Relaxed point defects in Fe2CoSn (F-43m)

Each is one defect in a periodic cell, named by the atoms that it adds and removes. Nearby atoms may have rearranged, and its site needn't be the most stable one. Unless it was free, the lattice is the bulk crystal's, which may come from another functional.

One interstitial H atom (Co8Fe16HSn8, net moment 49.4 μB), relaxed in r2SCAN with the lattice free:
33
Lattice="0.0035 -5.8997 -6.0228 -6.0211 -5.898 0.0018 0.0018 5.898 -6.0211" pbc="T T T"
Fe -4.517 -4.404 -10.539
Fe -1.493 -1.451 -10.549
Fe -3.015 -5.875 -9.028
Co -3.003 -2.953 -9.04
Fe 0 -2.944 -9.033
Co 0.001 0.043 -9.034
H -3.435 -1.49 -8.608
Fe -4.513 -7.352 -7.529
Sn -4.516 -4.388 -7.527
Fe -1.503 -4.404 -7.526
Sn -1.432 -1.453 -7.506
Fe -1.517 1.492 -7.521
Fe -4.628 -1.443 -7.414
Fe -3.012 -8.842 -6.022
Co -3.011 -5.855 -6.022
Fe -0.017 -5.871 -6.006
Co -0.001 -2.968 -6.022
Fe -3.012 -2.905 -6.017
Co -3.01 -0.009 -6.017
Fe -0.002 0.06 -6.021
Co -0.017 2.97 -6.007
Sn -4.538 -7.351 -4.589
Fe -4.524 -4.406 -4.505
Sn -1.52 -4.393 -4.504
Sn -4.531 -1.45 -4.488
Fe -1.51 -1.45 -4.513
Sn -1.514 1.485 -4.509
Fe -3.012 -5.882 -3.011
Co -3.019 -2.923 -3.004
Fe -0.007 -2.905 -3.011
Co -0.006 -0.009 -3.014
Sn -4.516 -4.418 -1.507
Sn -1.536 -1.45 -1.493

One interstitial C atom (CCo16Fe32Sn16, net moment 100.7 μB), relaxed in r2SCAN with the lattice free:
65
Lattice="6.0989 -5.9394 -5.9394 6.0988 5.9394 5.9394 6.0989 -5.9419 5.9419" pbc="T T T"
Co 6.104 -5.905 -3
Fe 6.112 -3.034 -3.002
Co 9.146 -2.976 -2.964
Sn 10.647 -7.471 -1.475
Sn 7.641 -4.469 -1.482
Sn 4.631 -1.558 -1.491
Fe 1.588 -1.502 -1.48
Fe 7.599 -1.532 -1.482
Co 9.146 -5.963 0
Fe 6.112 -5.904 0.038
Fe 3.056 -2.974 0.019
Co 6.104 -3.033 0.035
Fe 9.155 -2.968 0.014
Fe 6.093 -0.052 0.04
Co 9.055 -0.039 0.027
Co 3.202 -0.097 0.085
Fe 10.695 -7.483 1.446
Sn 10.73 -4.478 1.43
Fe 10.697 -1.456 1.444
Fe 7.687 -4.467 1.485
Fe 4.598 -1.544 1.531
Sn 7.576 -1.549 1.537
Fe 1.588 1.467 1.49
Sn 4.631 1.479 1.545
Fe 7.599 1.47 1.52
Fe 9.285 -6.029 2.9
Co 12.194 -5.997 2.932
Co 15.154 -2.96 2.948
Co 9.301 -2.902 2.89
Fe 12.192 -2.947 2.935
Fe 15.138 -5.973 2.956
Fe 3.056 -0.031 2.961
Co 6.104 -0.047 3.021
Fe 9.155 -0.026 2.956
Fe 6.112 2.99 3.022
Co 9.146 2.952 2.964
Co 6.162 -5.83 3.099
Fe 6.137 -3.118 3.106
Sn 16.746 -7.409 4.453
C 5.922 -4.471 4.458
Sn 8.113 -4.471 4.458
Fe 10.806 -4.471 4.458
Sn 13.617 -4.471 4.458
Fe 16.31 -4.471 4.458
Fe 7.687 -1.497 4.455
Fe 13.698 -1.467 4.457
Sn 10.73 -1.442 4.466
Fe 4.585 1.47 4.457
Sn 7.641 1.47 4.457
Fe 10.684 1.47 4.457
Fe 6.137 -5.823 5.811
Co 6.162 -3.111 5.818
Fe 6.112 -0.05 5.892
Co 6.104 2.988 5.893
Fe 15.138 -2.968 5.961
Fe 9.285 -2.912 6.017
Co 12.194 -2.944 5.985
Co 9.146 -0.012 5.951
Sn 16.746 -4.465 7.397
Sn 7.587 -1.547 7.382
Fe 7.599 1.47 7.394
Sn 7.576 4.489 7.377
Fe 10.695 -1.458 7.471
Sn 13.686 -1.455 7.474
Sn 10.647 1.463 7.459

One interstitial N atom (Co16Fe32NSn16, net moment 102.3 μB), relaxed in r2SCAN with the lattice free:
65
Lattice="-6.1225 5.9353 5.9353 -6.1225 -5.9348 5.9347 6.1225 -5.9347 5.9348" pbc="T T T"
Fe -4.533 -1.496 4.454
Fe 1.504 -1.464 4.452
Sn -1.47 -1.445 4.458
Sn -4.579 1.47 4.453
Fe -1.522 1.47 4.453
Co -3.069 -0.019 5.933
Fe 2.957 -2.96 5.958
Fe -2.927 -2.907 6.012
Co -0.001 -2.946 5.972
Fe -4.533 -4.465 7.422
Sn 4.549 -4.454 7.409
Sn -4.624 -1.537 7.382
Sn -7.593 1.465 7.368
Fe -4.618 1.472 7.387
Sn -1.573 1.459 7.432
Sn -4.637 4.479 7.379
Sn -1.47 -4.46 7.473
Fe 1.504 -4.467 7.454
Fe -1.504 -1.455 7.463
Sn 1.498 -1.458 7.46
Fe -9.049 -0.089 8.83
Co -9.035 3.039 8.82
Fe -3.06 -5.958 8.887
Fe 3.063 -5.966 8.895
Co -6.119 -5.9 8.868
Fe -6.11 -3.028 8.872
Co -3.069 -2.985 8.899
Co 3.053 -2.976 8.909
Co -6.124 -0.049 8.869
Fe -3.166 -0.035 8.884
Fe -6.123 2.984 8.875
Co -3.142 2.98 8.878
Co 0.004 -5.985 8.953
Fe 0.012 -2.948 8.952
Sn -1.573 -7.444 10.399
Sn -4.579 -4.465 10.388
Fe -1.522 -4.465 10.388
Fe -10.656 -1.499 10.388
Sn -7.593 -1.55 10.383
Fe -4.618 -1.531 10.39
Sn -1.573 -1.486 10.377
Sn -10.211 1.47 10.388
Fe -7.509 1.47 10.388
Sn -4.676 1.47 10.388
Fe -1.985 1.47 10.388
Co 0.058 -9.005 11.782
Fe 0.012 -5.982 11.825
Co 0.004 -2.945 11.823
Fe -6.11 -5.902 11.905
Co -3.069 -5.944 11.877
Fe -9.182 -2.964 11.881
Co -6.119 -3.03 11.908
Fe -3.06 -2.972 11.889
Fe -6.123 -0.044 11.902
Co -3.142 -0.04 11.899
Co -9.035 -0.099 11.957
Fe -1.504 -7.475 13.313
Fe -1.502 -1.457 13.316
Fe -4.533 -4.465 13.354
Fe -7.625 -1.537 13.396
Sn -4.637 -1.539 13.398
Co -6.065 -5.859 14.929
Fe -6.099 -3.103 14.962
N -6.24 -4.465 16.323
Fe -6.099 -5.826 17.684

One interstitial Be atom (BeCo16Fe32Sn16, net moment 102.1 μB), relaxed in r2SCAN with the lattice free:
65
Lattice="5.9401 -6.1405 -5.9401 5.9345 6.1405 5.9344 5.9344 -6.1404 5.9345" pbc="T T T"
Co 6.002 -6.156 -3.028
Fe 7.429 -7.673 -1.507
Sn 10.334 -7.656 -1.51
Fe 10.366 -4.672 -1.509
Sn 7.429 -4.601 -1.507
Sn 4.357 -1.547 -1.496
Co 5.921 -3.064 -0.061
Co 8.857 -6.156 0.013
Fe 11.843 -6.201 0.014
Fe 5.991 -6.148 0.017
Fe 8.95 -3.059 -0.048
Co 11.789 -9.102 0.068
Sn 1.5 -1.547 1.361
Fe 4.415 -1.529 1.418
Sn 7.427 -1.516 1.398
Fe 10.436 -1.537 1.421
Fe 7.428 1.469 1.43
Fe 10.358 -7.677 1.499
Sn 13.367 -7.656 1.523
Fe 13.366 -4.672 1.491
Sn 4.488 -4.615 1.491
Sn 10.393 -4.641 1.464
Fe 7.432 -4.548 1.451
Sn 10.4 1.499 1.456
Fe 11.905 -3.059 2.907
Co 9.004 -2.962 2.852
Fe 5.873 -2.949 2.877
Co 5.88 -0.054 2.884
Fe 8.95 -0.061 2.906
Fe 2.928 -0.008 2.909
Fe 5.93 2.9 2.934
Co 8.923 2.931 2.934
Fe 11.844 -9.2 2.968
Co 11.843 -6.156 3
Co 5.979 -6.012 2.982
Fe 8.88 -6.029 2.976
Co 2.997 3.076 2.987
Fe 13.364 -7.673 4.427
Be 7.427 -6.391 4.43
Sn 13.364 -4.601 4.427
Fe 4.447 -4.548 4.435
Fe 10.406 -4.548 4.425
Sn 7.427 -4.174 4.43
Fe 7.427 -1.472 4.43
Sn 10.459 -1.516 4.43
Sn 7.427 1.323 4.43
Fe 10.427 1.469 4.429
Fe 7.427 3.945 4.43
Co 14.884 -6.156 5.855
Fe 11.84 -6.148 5.866
Fe 5.973 -6.029 5.884
Co 8.875 -6.012 5.878
Co 11.918 -3.064 5.935
Fe 14.823 -3.059 5.948
Co 5.931 2.931 5.926
Fe 8.923 2.9 5.927
Fe 8.98 -2.949 5.984
Co 8.973 -0.054 5.976
Sn 10.365 -4.615 7.369
Fe 7.422 -4.548 7.41
Fe 10.438 -1.529 7.442
Sn 13.353 -1.547 7.499
Fe 8.948 -0.008 8.929
Co 8.87 3.076 8.859
Sn 10.496 -1.546 10.356
